Relaxed surfaces of CuMn2Pd5 (Cmmm)

Miller indices refer to the conventional cell with roughly a = 7.8 Å, b = 7.5 Å, c = 3.9 Å. A slab's termination, or an adsorbate's site, needn't be the most stable one. Unless it was free, the lattice is the bulk crystal's, which may come from another functional.

A (100) slab (4 Cu, 8 Mn and 20 Pd atoms, net moment 0.3 μB), relaxed in r2SCAN with the first 16 atoms held:
32
Lattice="3.9282 0 0 0 7.4616 0 0 0 28.1595" pbc="T T F"
Mn 1.964 0 11.084
Pd 0 1.865 11.159
Mn 1.964 3.731 11.235
Pd 0 5.596 11.159
Cu 0 0 13.131
Pd 1.964 1.732 13.131
Pd 0 3.731 13.131
Pd 1.964 5.73 13.131
Mn 1.964 3.731 15.028
Pd 0 1.865 15.103
Pd 0 5.596 15.103
Mn 1.964 0 15.179
Pd 0 0 17.075
Pd 1.964 1.999 17.075
Cu 0 3.731 17.075
Pd 1.964 5.463 17.075
Pd 0 1.976 7.222
Mn 1.964 3.731 7.192
Pd 0 5.486 7.222
Mn 1.964 0 7.338
Pd 0 0 9.132
Pd 1.964 1.991 9.185
Cu 0 3.731 9.214
Pd 1.964 5.47 9.185
Mn 1.964 0 18.936
Pd 0 1.91 19.038
Pd 0 5.552 19.038
Mn 1.964 3.731 19.189
Cu 0 0 20.814
Pd 1.964 1.673 20.976
Pd 0 3.731 21.048
Pd 1.964 5.788 20.976

A (001) slab (12 Cu, 24 Mn and 60 Pd atoms), relaxed in r2SCAN with the first 32 atoms held:
96
Lattice="7.4616 0 0 0 15.7762 0 0 0 24.1004" pbc="T T F"
Cu 0 0 11.068
Pd 3.731 0 11.068
Pd 1.865 1.972 11.068
Pd 5.596 1.972 11.068
Pd 0 3.944 11.068
Cu 3.731 3.944 11.068
Pd 1.865 5.916 11.068
Pd 5.596 5.916 11.068
Cu 0 7.888 11.068
Pd 3.731 7.888 11.068
Pd 1.865 9.86 11.068
Pd 5.596 9.86 11.068
Pd 0 11.832 11.068
Cu 3.731 11.832 11.068
Pd 1.865 13.804 11.068
Pd 5.596 13.804 11.068
Pd 1.732 0 13.032
Pd 5.73 0 13.032
Mn 3.731 1.897 13.032
Mn 0 2.047 13.032
Pd 1.999 3.944 13.032
Pd 5.463 3.944 13.032
Mn 0 5.841 13.032
Mn 3.731 5.991 13.032
Pd 1.732 7.888 13.032
Pd 5.73 7.888 13.032
Mn 3.731 9.785 13.032
Mn 0 9.935 13.032
Pd 1.999 11.832 13.032
Pd 5.463 11.832 13.032
Mn 0 13.729 13.032
Mn 3.731 13.88 13.032
Cu 0 0 7.222
Pd 3.731 0 7.202
Pd 1.867 1.973 7.174
Pd 5.594 1.973 7.174
Pd 0 3.944 7.181
Cu 3.731 3.944 7.224
Pd 1.867 5.915 7.174
Pd 5.594 5.915 7.174
Cu 0 7.888 7.222
Pd 3.731 7.888 7.202
Pd 1.867 9.861 7.174
Pd 5.594 9.861 7.174
Pd 0 11.832 7.181
Cu 3.731 11.832 7.224
Pd 1.867 13.803 7.174
Pd 5.594 13.803 7.174
Pd 1.73 0 9.113
Pd 5.732 0 9.113
Mn 3.731 1.893 9.084
Mn 0 2.06 9.079
Pd 1.994 3.944 9.11
Pd 5.468 3.944 9.11
Mn 0 5.828 9.079
Mn 3.731 5.996 9.084
Pd 1.73 7.888 9.113
Pd 5.732 7.888 9.113
Mn 3.731 9.781 9.084
Mn 0 9.948 9.079
Pd 1.994 11.832 9.11
Pd 5.468 11.832 9.11
Mn 0 13.716 9.079
Mn 3.731 13.884 9.084
Cu 0 0 14.967
Pd 3.731 0 15.031
Pd 1.864 1.97 15.015
Pd 5.597 1.97 15.015
Pd 0 3.944 15.039
Cu 3.731 3.944 14.971
Pd 1.864 5.918 15.015
Pd 5.597 5.918 15.015
Cu 0 7.888 14.967
Pd 3.731 7.888 15.031
Pd 1.864 9.858 15.015
Pd 5.597 9.858 15.015
Pd 0 11.832 15.039
Cu 3.731 11.832 14.971
Pd 1.864 13.806 15.015
Pd 5.597 13.806 15.015
Pd 1.641 0 16.943
Pd 5.821 0 16.943
Mn 3.731 1.829 16.941
Mn 0 2.114 16.947
Mn 0 5.774 16.947
Mn 3.731 6.059 16.941
Pd 1.641 7.888 16.943
Pd 5.821 7.888 16.943
Mn 3.731 9.717 16.941
Mn 0 10.002 16.947
Mn 0 13.662 16.947
Mn 3.731 13.947 16.941
Pd 2.092 3.944 16.956
Pd 5.369 3.944 16.956
Pd 2.092 11.832 16.956
Pd 5.369 11.832 16.956

A (110) slab (8 Cu, 16 Mn and 40 Pd atoms), relaxed in r2SCAN with the first 32 atoms held:
64
Lattice="3.9282 0 0 0 21.7162 0 0 0 23.8632" pbc="T T F"
Pd 0 1.961 9.85
Pd 0 4.675 9.85
Pd 0 7.39 9.85
Pd 0 10.104 9.85
Pd 0 12.819 9.85
Pd 0 15.533 9.85
Pd 0 18.248 9.85
Pd 0 20.962 9.85
Mn 1.964 0.583 11.154
Mn 1.964 6.012 11.154
Mn 1.964 11.441 11.154
Mn 1.964 16.87 11.154
Pd 1.964 3.334 11.303
Pd 1.964 8.764 11.303
Pd 1.964 14.193 11.303
Pd 1.964 19.622 11.303
Pd 0 1.81 12.561
Cu 0 4.525 12.561
Pd 0 7.239 12.561
Cu 0 9.954 12.561
Pd 0 12.668 12.561
Cu 0 15.383 12.561
Pd 0 18.097 12.561
Cu 0 20.812 12.561
Pd 1.964 0.286 13.819
Pd 1.964 5.715 13.819
Pd 1.964 11.144 13.819
Pd 1.964 16.573 13.819
Mn 1.964 3.037 13.968
Mn 1.964 8.466 13.968
Mn 1.964 13.895 13.968
Mn 1.964 19.324 13.968
Pd 0 2.187 7.177
Pd 0 7.624 7.174
Pd 0 13.045 7.177
Pd 0 18.482 7.174
Cu 0 4.811 7.311
Cu 0 10.239 7.311
Cu 0 15.669 7.311
Cu 0 21.097 7.311
Pd 1.964 0.616 8.371
Pd 1.964 6.045 8.368
Pd 1.964 11.474 8.371
Pd 1.964 16.903 8.368
Mn 1.964 3.348 8.509
Mn 1.964 8.774 8.517
Mn 1.964 14.206 8.509
Mn 1.964 19.632 8.517
Pd 0 4.356 15.275
Pd 0 7.064 15.342
Pd 0 9.78 15.273
Pd 0 15.214 15.275
Pd 0 17.922 15.342
Pd 0 20.638 15.273
Pd 0 1.642 15.354
Pd 0 12.5 15.354
Mn 1.964 0.281 16.467
Mn 1.964 5.718 16.474
Mn 1.964 11.14 16.467
Mn 1.964 16.576 16.474
Pd 1.964 3.023 16.622
Pd 1.964 8.454 16.608
Pd 1.964 13.881 16.622
Pd 1.964 19.312 16.608

A (010) slab (8 Cu, 16 Mn and 40 Pd atoms), relaxed in r2SCAN with the first 32 atoms held:
64
Lattice="3.9282 0 0 0 15.7762 0 0 0 27.4713" pbc="T T F"
Pd 0 0 10.871
Mn 1.964 1.897 10.871
Cu 0 3.944 10.871
Mn 1.964 5.991 10.871
Pd 0 7.888 10.871
Mn 1.964 9.785 10.871
Cu 0 11.832 10.871
Mn 1.964 13.88 10.871
Pd 1.964 3.944 12.603
Pd 1.964 11.832 12.603
Pd 0 1.972 12.736
Pd 0 5.916 12.736
Pd 0 9.86 12.736
Pd 0 13.804 12.736
Pd 1.964 0 12.87
Pd 1.964 7.888 12.87
Cu 0 0 14.602
Mn 1.964 2.047 14.602
Pd 0 3.944 14.602
Mn 1.964 5.841 14.602
Cu 0 7.888 14.602
Mn 1.964 9.935 14.602
Pd 0 11.832 14.602
Mn 1.964 13.729 14.602
Pd 1.964 0 16.333
Pd 1.964 7.888 16.333
Pd 0 1.972 16.467
Pd 0 5.916 16.467
Pd 0 9.86 16.467
Pd 0 13.804 16.467
Pd 1.964 3.944 16.601
Pd 1.964 11.832 16.601
Pd 0 3.944 7.084
Pd 0 11.832 7.084
Mn 1.964 2.066 7.193
Mn 1.964 5.822 7.193
Mn 1.964 9.954 7.193
Mn 1.964 13.711 7.193
Cu 0 0 7.312
Cu 0 7.888 7.312
Pd 1.964 0 8.879
Pd 1.964 7.888 8.879
Pd 0 1.989 8.987
Pd 0 5.899 8.987
Pd 0 9.877 8.987
Pd 0 13.787 8.987
Pd 1.964 3.944 9.116
Pd 1.964 11.832 9.116
Pd 0 0 18.33
Cu 0 3.944 18.328
Pd 0 7.888 18.33
Cu 0 11.832 18.328
Mn 1.964 1.904 18.362
Mn 1.964 5.984 18.362
Mn 1.964 9.792 18.362
Mn 1.964 13.872 18.362
Pd 1.964 3.944 20.041
Pd 1.964 11.832 20.041
Pd 0 2.028 20.144
Pd 0 5.86 20.144
Pd 0 9.916 20.144
Pd 0 13.748 20.144
Pd 1.964 0 20.238
Pd 1.964 7.888 20.238
